Relaxed structures: F-43m ZnSe(110) on I-4 ZnIn2Se4(100)

3 cells of ZnSe(110) on 1 of ZnIn2Se4(100), with [001] along [010]; the film is strained by +1.1% and −3.6% in the plane and +0.5% along its normal. The learned potential PET-MAD placed the film on the substrate, for up to three pairs of terminations. DFT then relaxed up to 6 Å on each side of the interface, with the rest of the substrate held and the rest of the film rigid, and the same atoms of each slab alone.

The strained slab of F-43m ZnSe(110) alone (30 Se and 30 Zn atoms), relaxed in r2SCAN+rVV10:
60
Lattice="5.7044 0 0 0 11.5475 0 0 0 32" pbc="T T F"
Se 0.013 2.959 6.81
Se 0.013 6.808 6.809
Se 0.013 10.657 6.809
Zn 1.192 1.034 7.473
Zn 1.193 4.883 7.472
Zn 1.193 8.733 7.472
Zn 4.479 2.96 8.894
Zn 4.479 6.809 8.894
Zn 4.479 10.658 8.893
Se 3 1.034 9.018
Se 3 4.884 9.017
Se 3 8.733 9.017
Zn 1.595 1.033 11.02
Se 0.121 2.957 10.968
Zn 1.596 4.882 11.02
Se 0.122 6.807 10.969
Zn 1.596 8.732 11.02
Se 0.12 10.657 10.968
Se 2.998 1.03 12.995
Zn 4.463 2.955 12.995
Se 2.998 4.879 12.995
Zn 4.463 6.804 12.995
Se 2.998 8.728 12.995
Zn 4.463 10.653 12.995
Zn 1.611 1.03 15
Se 0.146 2.954 15
Zn 1.611 4.879 15
Se 0.146 6.804 15
Zn 1.611 8.728 15
Se 0.146 10.653 15
Se 2.998 1.03 17.005
Zn 4.463 2.955 17.006
Se 2.998 4.879 17.005
Zn 4.463 6.804 17.006
Se 2.998 8.728 17.005
Zn 4.463 10.653 17.006
Zn 1.611 1.03 19.011
Se 0.146 2.954 19.011
Zn 1.611 4.879 19.011
Se 0.146 6.804 19.011
Zn 1.611 8.728 19.011
Se 0.146 10.653 19.011
Se 2.978 1.035 21.035
Zn 4.451 2.96 20.985
Se 2.978 4.884 21.035
Zn 4.451 6.809 20.985
Se 2.978 8.733 21.035
Zn 4.451 10.658 20.985
Se 0.155 2.962 22.984
Se 0.155 6.812 22.984
Se 0.155 10.661 22.984
Zn 1.632 1.038 23.11
Zn 1.632 4.887 23.11
Zn 1.632 8.737 23.11
Zn 4.053 2.962 24.526
Zn 4.053 6.811 24.526
Zn 4.053 10.661 24.526
Se 2.874 1.037 25.191
Se 2.874 4.886 25.191
Se 2.874 8.736 25.191
